Relaxed point defects in MgZr5N6 (C2/m)

Each is one defect in a periodic cell, named by the atoms that it adds and removes. Nearby atoms may have rearranged, and its site needn't be the most stable one. Unless it was free, the lattice is the bulk crystal's, which may come from another functional.

Cr in place of one N atom (CrMg6N35Zr30, net moment 2.4 μB), relaxed in r2SCAN:
72
Lattice="-3.7284 0 10.5085 4.6352 -4.8349 10.5069 9.2704 0 21.0138" pbc="T T T"
N -0.044 -0.006 4.054
Zr 0.905 -1.601 5.298
N 1.878 -0.002 6.554
Zr 2.775 -1.572 7.9
N 3.666 -3.248 9.152
N 0.93 -1.577 9.209
Zr 1.829 -3.202 10.519
Zr 4.623 -1.569 10.51
Zr -0.952 -1.531 10.544
N 2.761 -1.573 11.821
Zr 0.958 -1.562 13.14
Zr 3.724 -0.002 13.14
Zr 3.686 -3.238 13.198
Zr -1.753 -0.029 13.347
N 1.843 -3.232 14.48
N -0.888 -1.628 14.518
N 4.653 -1.57 14.477
Mg 2.774 -4.823 15.784
Zr 0 -3.218 15.791
Zr 5.549 -3.222 15.768
Zr 2.786 -1.587 15.777
N 3.676 -3.229 17.096
N 0.906 -1.59 17.098
N 6.472 -1.582 17.06
Zr 4.61 -4.821 18.415
Zr 1.849 -3.253 18.432
Zr 7.41 -3.26 18.361
Zr 4.623 -1.547 18.365
N 8.296 -1.681 19.605
N 8.321 -4.811 19.718
N 5.618 -3.229 19.668
N 2.803 -1.541 19.676
N 2.661 -4.809 19.801
Mg 8.881 -0.189 20.687
Mg 6.509 -4.834 21.03
Zr 3.859 -3.141 20.976
Zr 6.453 -1.602 21.012
Cr 1.889 -3.924 22.021
N 4.752 -4.826 22.329
N 7.424 -3.209 22.335
N 4.65 -1.559 22.349
N 7.406 -0.007 22.273
Zr 2.756 -1.602 23.632
Zr 8.388 -1.511 23.636
Zr 5.592 -3.257 23.654
N 6.471 -4.822 25
N 3.764 -3.222 25.023
N 9.287 -3.223 24.954
N 6.51 -1.576 24.954
Mg 10.194 -4.825 26.244
Mg 4.659 -4.827 26.316
Zr 7.421 -3.215 26.267
Zr 4.625 -1.599 26.259
N 8.363 -4.81 27.558
N 5.551 -3.23 27.586
N 11.095 -3.228 27.573
N 8.318 -1.584 27.593
Zr 11.996 -4.811 28.819
Zr 6.484 -4.829 28.904
Zr 9.25 -3.245 28.912
Zr 6.495 -1.569 28.88
N 10.153 -4.816 30.236
N 7.408 -3.209 30.224
Mg 8.324 -4.806 31.529
Zr 5.55 -3.237 31.534
N 6.517 -4.814 32.812
N 6.441 -1.502 32.805
N 9.249 -3.215 32.853
Zr 10.202 -4.82 34.154
Zr 7.405 -3.238 34.154
N 8.309 -4.825 35.476
N 10.215 -4.824 38.07

Fe in place of one Mg atom (FeMg5N36Zr30, net moment 4.1 μB), relaxed in r2SCAN:
72
Lattice="-3.7284 0 10.5085 4.6352 -4.8349 10.5069 9.2704 0 21.0138" pbc="T T T"
Fe 0 0 0
N -0.037 0 3.964
Zr 0.924 -1.601 5.251
Mg -1.864 0 5.254
N 1.88 0 6.537
Zr 2.774 -1.57 7.871
Zr -0.01 0 7.877
N 3.703 -3.209 9.171
N 0.93 -1.596 9.196
N -1.883 0 9.215
N 3.682 0 9.228
Zr -0.947 -1.599 10.512
Zr 4.635 -1.623 10.507
Mg 1.849 0 10.504
N 2.764 -1.598 11.821
N 0.015 0 11.789
Zr 3.709 -3.267 13.127
Zr 0.914 -1.573 13.135
Zr -1.882 0 13.122
Zr 3.707 0 13.133
N 1.86 -3.24 14.448
N -0.93 -1.59 14.446
N 4.641 -1.593 14.447
N 1.816 0 14.476
Zr 5.56 -3.234 15.758
Zr 2.771 -1.603 15.761
Mg -0.017 0 15.755
Mg 5.559 0 15.767
N 3.726 0 17.046
N 3.682 -3.24 17.074
N 0.901 -1.593 17.076
N 6.472 -1.59 17.076
Zr 1.833 -3.267 18.395
Zr 7.409 -3.265 18.378
Zr 4.628 -1.573 18.387
Zr 1.835 0 18.389
Zr 7.424 0 18.401
N 5.565 -3.239 19.703
N 2.778 -1.598 19.701
N 8.338 -1.626 19.678
N 5.527 0 19.734
Zr 3.688 -3.235 21.019
Zr 9.27 -3.211 21.014
Zr 6.489 -1.599 21.01
Mg 3.693 0 21.018
N 7.399 -3.237 22.328
N 4.612 -1.596 22.326
N 1.86 0 22.295
N 7.425 0 22.308
N 1.839 -3.209 22.351
Zr 5.549 -3.262 23.642
Zr 8.344 -1.568 23.634
Zr 5.552 0 23.645
Zr 2.768 -1.57 23.651
N 3.705 -3.244 24.953
N 9.276 -3.242 24.954
N 6.495 -1.595 24.955
N 3.662 0 24.985
Zr 7.406 -3.232 26.268
Zr 4.618 -1.601 26.272
N 5.536 -3.242 27.582
N 11.108 -3.244 27.583
N 8.317 -1.595 27.581
N 5.579 0 27.559
Zr 9.263 -3.262 28.894
Zr 6.468 -1.568 28.902
N 7.413 -3.237 30.208
Zr 11.125 -3.235 31.517
N 9.247 -3.239 32.833
N 6.475 -1.626 32.858
Zr 7.403 -3.265 34.158
Zr 9.253 -3.234 36.778

Fe in place of one Zr atom (FeMg6N36Zr29, net moment 3.5 μB), relaxed in r2SCAN:
72
Lattice="-3.7284 0 10.5085 4.6352 -4.8349 10.5069 9.2704 0 21.0138" pbc="T T T"
Zr 0.94 -1.593 5.272
Zr 2.785 -1.57 7.886
N 3.724 -3.23 9.201
N 0.936 -1.593 9.199
Mg 4.63 -4.833 10.512
Zr -0.939 -1.604 10.511
Zr 4.635 -1.579 10.542
N 2.761 -1.623 11.816
Zr 3.707 -3.231 13.135
Zr 0.952 -1.551 13.135
N 1.864 -3.232 14.44
N -0.931 -1.6 14.44
N 4.604 -4.833 14.472
N 4.652 -1.623 14.455
Zr 2.778 -1.579 15.728
Mg 2.783 -4.833 15.759
Zr -0.012 -3.227 15.761
Zr 5.575 -3.238 15.779
N 6.527 -4.833 17.046
N 3.69 -3.23 17.069
N 0.912 -1.595 17.077
N 6.478 -1.593 17.072
Zr 4.638 -4.833 18.404
Zr 1.842 -3.264 18.39
Zr 7.42 -3.261 18.393
Zr 4.629 -1.57 18.385
N 2.738 -4.833 19.734
N 8.315 -4.833 19.746
N 5.571 -3.238 19.706
N 2.773 -1.595 19.702
N 8.359 -1.601 19.708
Zr 9.27 -3.253 21.05
Zr 3.696 -3.227 21.018
Zr 6.473 -1.593 20.999
Mg 6.513 -4.833 21.053
N 4.665 -4.833 22.304
N 1.821 -3.232 22.339
N 7.396 -3.208 22.323
N 4.616 -1.6 22.339
Zr 2.765 -4.833 23.645
Fe 8.342 -4.833 23.641
Zr 5.588 -3.28 23.642
Zr 2.732 -1.551 23.644
Zr 8.342 -1.6 23.642
N 3.704 -3.231 24.947
N 6.499 -1.599 24.947
N 6.426 -4.833 25.002
N 9.287 -3.208 24.962
Mg 10.171 -4.833 26.232
Zr 7.413 -3.252 26.235
Mg 4.621 -4.833 26.273
Zr 4.624 -1.604 26.267
N 8.369 -4.833 27.538
N 5.547 -3.236 27.584
N 11.113 -3.238 27.579
N 8.325 -1.601 27.576
Zr 6.478 -4.833 28.896
Zr 12.045 -4.833 28.88
Zr 9.264 -3.261 28.891
Zr 6.478 -1.567 28.896
N 10.157 -4.833 30.238
N 7.408 -3.236 30.209
Mg 8.334 -4.833 31.52
Zr 11.109 -3.238 31.505
N 6.53 -4.833 32.79
N 12.079 -4.833 32.812
N 9.251 -3.231 32.846
N 6.456 -1.599 32.846
Zr 10.19 -4.833 34.148
Zr 7.367 -3.28 34.151
N 8.291 -4.833 35.489
N 10.217 -4.833 38.059

Fe in place of one N atom (FeMg6N35Zr30), relaxed in r2SCAN:
72
Lattice="-3.7284 0 10.5085 4.6352 -4.8349 10.5069 9.2704 0 21.0138" pbc="T T T"
N -0.046 -0.016 4.017
Zr 0.918 -1.604 5.264
Zr 2.774 -1.576 7.878
N 3.676 -3.234 9.142
N 0.929 -1.592 9.192
N -1.871 -0.037 9.172
Zr -0.937 -1.591 10.516
Zr 4.59 -1.563 10.472
N 2.733 -1.561 11.817
N 0.057 -0.009 11.797
Zr 0.935 -1.574 13.138
Zr 3.705 -0.003 13.137
Zr 3.671 -3.257 13.184
Zr -1.839 -0.033 13.182
N 1.835 -3.235 14.48
N -0.921 -1.617 14.482
N 4.637 -1.559 14.498
Mg 2.777 -4.832 15.773
Zr -0.005 -3.217 15.803
Zr 5.558 -3.231 15.753
Zr 2.781 -1.591 15.768
N 6.519 -4.831 17.049
N 3.688 -3.236 17.084
N 0.904 -1.589 17.084
N 6.481 -1.592 17.068
Zr 4.628 -4.828 18.387
Zr 1.843 -3.262 18.412
Zr 7.422 -3.241 18.365
Zr 4.632 -1.567 18.38
Zr 1.844 -0.001 18.384
N 8.317 -4.801 19.705
N 5.594 -3.23 19.678
N 2.797 -1.561 19.66
N 8.349 -1.611 19.681
Mg 9.205 -0.126 20.92
Mg 6.485 -4.832 21.021
Zr 3.756 -3.228 20.979
Zr 6.48 -1.595 21.018
Mg 3.687 -0.011 21.027
Fe 1.824 -3.255 22.291
N 7.406 -3.229 22.331
N 4.664 -1.57 22.341
N 7.376 -0.03 22.306
Zr 5.558 -3.266 23.647
Zr 8.354 -1.558 23.639
Zr 2.752 -1.582 23.657
N 6.457 -4.832 24.99
N 3.748 -3.233 25.004
N 9.28 -3.233 24.955
N 6.494 -1.593 24.954
Mg 4.628 -4.828 26.275
Mg 10.198 -4.831 26.266
Zr 7.412 -3.228 26.26
Zr 4.63 -1.609 26.277
N 8.362 -4.82 27.562
N 5.548 -3.239 27.58
N 11.103 -3.241 27.577
N 8.328 -1.597 27.586
Zr 12.045 -4.818 28.881
Zr 9.269 -3.259 28.899
Zr 6.491 -1.574 28.88
N 10.162 -4.829 30.236
N 7.419 -3.233 30.205
Zr 5.551 -3.226 31.535
Zr 11.125 -3.231 31.526
N 6.498 -4.785 32.821
N 9.253 -3.234 32.843
N 6.466 -1.674 32.833
Zr 10.195 -4.827 34.161
Zr 7.405 -3.234 34.158
N 8.319 -4.823 35.489
N 10.218 -4.831 38.061

In in place of one Mg atom (InMg5N36Zr30), relaxed in r2SCAN:
72
Lattice="-3.7284 0 10.5085 4.6352 -4.8349 10.5069 9.2704 0 21.0138" pbc="T T T"
Zr 0.926 -1.603 5.26
Zr 2.78 -1.564 7.88
N 3.717 -3.223 9.176
N 0.941 -1.588 9.193
Zr -0.906 -1.616 10.508
N 2.766 -1.591 11.821
Zr 0.919 -1.564 13.14
Zr 3.687 -3.248 13.168
N 4.651 -1.591 14.448
N 4.602 -4.833 14.484
N 1.861 -3.241 14.454
N -0.93 -1.589 14.452
Mg 2.775 -4.834 15.763
Zr 5.561 -3.228 15.767
Zr 2.774 -1.597 15.763
N 6.526 -4.834 17.042
N 3.689 -3.241 17.071
N 0.897 -1.591 17.075
N 6.478 -1.59 17.073
Zr 4.639 -4.832 18.39
Zr 7.415 -3.267 18.387
Zr 1.86 -3.247 18.357
Zr 4.629 -1.565 18.386
N 2.761 -4.834 19.715
N 8.309 -4.834 19.73
N 5.577 -3.244 19.701
N 2.784 -1.591 19.704
N 8.353 -1.607 19.684
In 0.911 -4.832 21.017
Mg 6.488 -4.833 21.022
Zr 3.729 -3.214 21.015
Zr 0.911 -1.57 21.016
Zr 6.455 -1.617 21.017
N 4.66 -4.833 22.297
N 1.831 -3.221 22.349
N 7.401 -3.24 22.329
N 4.606 -1.587 22.331
Zr 8.335 -4.834 23.646
Zr 5.553 -3.267 23.646
Zr 2.769 -1.564 23.646
Zr 2.788 -4.833 23.674
Zr 8.323 -1.583 23.675
N 6.447 -4.833 24.993
N 3.706 -3.242 24.959
N 9.286 -3.24 24.956
N 6.495 -1.591 24.961
Mg 4.626 -4.833 26.276
Mg 10.193 -4.832 26.263
Zr 7.409 -3.235 26.269
Zr 4.624 -1.603 26.264
N 8.372 -4.833 27.545
N 5.532 -3.24 27.582
N 11.113 -3.24 27.581
N 8.325 -1.591 27.578
Zr 6.484 -4.833 28.892
Zr 12.032 -4.834 28.864
Zr 9.264 -3.266 28.893
Zr 6.495 -1.584 28.864
N 10.159 -4.832 30.24
N 7.419 -3.24 30.21
Mg 8.332 -4.833 31.517
Zr 5.545 -3.261 31.522
Zr 11.09 -3.214 31.525
N 6.509 -4.833 32.809
N 12.06 -4.833 32.822
N 9.242 -3.244 32.837
N 6.466 -1.609 32.856
Zr 10.181 -4.833 34.148
Zr 7.405 -3.267 34.152
N 8.292 -4.833 35.496
Zr 9.259 -3.228 36.771
N 10.218 -4.833 38.055

In in place of one Zr atom (InMg6N36Zr29), relaxed in r2SCAN:
72
Lattice="-3.7284 0 10.5085 4.6352 -4.8349 10.5069 9.2704 0 21.0138" pbc="T T T"
N -0.036 0 3.975
Zr 0.939 -1.586 5.268
Mg -1.861 0 5.251
N 1.889 0 6.542
Zr 2.783 -1.568 7.879
Zr -0.015 0 7.884
N 3.715 -3.234 9.205
N 0.936 -1.597 9.193
N -1.906 0 9.231
N 3.68 0 9.232
Zr -0.941 -1.594 10.513
Mg 1.859 0 10.521
N 2.762 -1.617 11.82
N 0.029 0 11.79
Zr 3.703 -3.267 13.134
Zr 0.892 -1.578 13.138
Zr -1.873 0 13.134
In 3.703 0 13.134
N 1.862 -3.235 14.448
N 4.644 -1.617 14.448
N -0.934 -1.596 14.454
N 1.809 0 14.483
Mg 5.547 0 15.747
Zr 5.575 -3.249 15.774
Zr 2.759 -1.615 15.783
Mg -0.018 0 15.767
N 3.726 0 17.036
N 3.692 -3.234 17.063
N 0.899 -1.593 17.072
N 6.471 -1.597 17.075
Zr 1.839 -3.273 18.388
Zr 7.419 -3.267 18.386
Zr 4.623 -1.568 18.389
Zr 1.839 0 18.388
Zr 7.421 0 18.384
N 5.571 -3.238 19.7
N 2.779 -1.593 19.704
N 8.35 -1.601 19.711
N 5.517 0 19.726
Zr 3.694 -3.241 21.02
Zr 0.918 -1.615 20.993
Zr 6.467 -1.586 21
Mg 3.696 0 21.009
Mg 9.267 0 21.017
N 1.815 -3.235 22.329
N 7.397 -3.218 22.327
N 4.612 -1.596 22.322
N 1.869 0 22.294
N 7.442 0 22.293
Zr 5.527 -3.257 23.645
Zr 2.786 -1.578 23.639
Zr 8.338 -1.568 23.641
Zr 5.55 0 23.642
N 3.701 -3.239 24.961
N 9.28 -3.218 24.955
N 6.498 -1.6 24.955
N 3.648 0 24.986
Zr 7.394 -3.22 26.29
Zr 4.619 -1.594 26.263
N 5.584 0 27.546
N 5.534 -3.242 27.579
N 11.106 -3.238 27.582
N 8.327 -1.601 27.57
Zr 9.258 -3.267 28.896
Zr 6.474 -1.562 28.895
N 7.414 -3.242 30.211
Zr 5.554 -3.22 31.5
Zr 11.102 -3.249 31.507
N 9.247 -3.239 32.829
N 6.45 -1.6 32.836
Zr 7.421 -3.257 34.146
Zr 9.254 -3.241 36.77

In in place of one N atom (InMg6N35Zr30), relaxed in r2SCAN:
72
Lattice="-3.7284 0 10.5085 4.6352 -4.8349 10.5069 9.2704 0 21.0138" pbc="T T T"
N -0.063 -0.022 4.042
N 1.881 -0.004 6.528
Zr 2.778 -1.575 7.88
N 3.669 -3.241 9.136
N 0.929 -1.588 9.192
N -1.871 -0.044 9.162
Zr 4.53 -1.416 10.401
Zr 1.861 -3.219 10.522
Zr -0.932 -1.583 10.525
N 2.722 -1.543 11.809
N 0.077 -0.012 11.794
Zr 0.939 -1.569 13.139
Zr 3.706 -0.02 13.138
Zr 3.516 -3.244 13.318
Zr -1.754 -0.137 13.321
N 1.772 -3.252 14.535
N -0.889 -1.659 14.527
N 4.631 -1.553 14.502
Zr 5.553 -3.227 15.727
Zr -0.017 -3.229 15.802
Zr 2.773 -1.584 15.795
N 3.676 -3.235 17.087
N 0.902 -1.592 17.091
N 6.477 -1.579 17.059
Zr 7.417 -3.245 18.339
Zr 4.631 -4.83 18.373
Zr 1.848 -3.249 18.429
Zr 4.63 -1.554 18.359
N 5.653 -3.23 19.64
N 8.329 -1.643 19.634
N 8.281 -4.754 19.665
N 2.808 -1.549 19.655
Mg 9.13 -0.247 20.803
Zr 3.906 -3.224 20.893
Mg 6.485 -4.828 21.023
Zr 6.475 -1.588 21.01
Mg 3.691 -0.009 21.016
In 1.739 -3.39 22.199
N 7.41 -3.215 22.336
N 4.654 -1.576 22.323
N 7.381 -0.032 22.299
Zr 5.539 -3.265 23.644
Zr 8.353 -1.542 23.649
Zr 5.548 -0.015 23.64
Zr 2.788 -1.496 23.718
N 6.452 -4.826 24.992
N 3.745 -3.259 25.007
N 9.278 -3.235 24.955
N 6.497 -1.596 24.952
Mg 4.649 -4.832 26.304
Mg 10.182 -4.827 26.276
Zr 7.415 -3.23 26.251
Zr 4.622 -1.616 26.259
Zr 10.178 -1.618 26.3
Mg 7.396 -0.013 26.31
N 8.367 -4.81 27.555
N 5.558 -3.233 27.569
N 11.094 -3.24 27.588
N 8.319 -1.598 27.581
N 5.586 -0.004 27.572
Zr 6.491 -4.827 28.879
Zr 12.031 -4.811 28.863
Zr 9.262 -3.259 28.908
Zr 6.505 -1.582 28.864
N 10.169 -4.824 30.238
N 7.419 -3.222 30.21
Zr 5.556 -3.23 31.528
N 6.498 -4.796 32.807
N 9.246 -3.233 32.845
N 6.466 -1.664 32.829
Zr 7.386 -3.255 34.152
N 8.314 -4.811 35.522
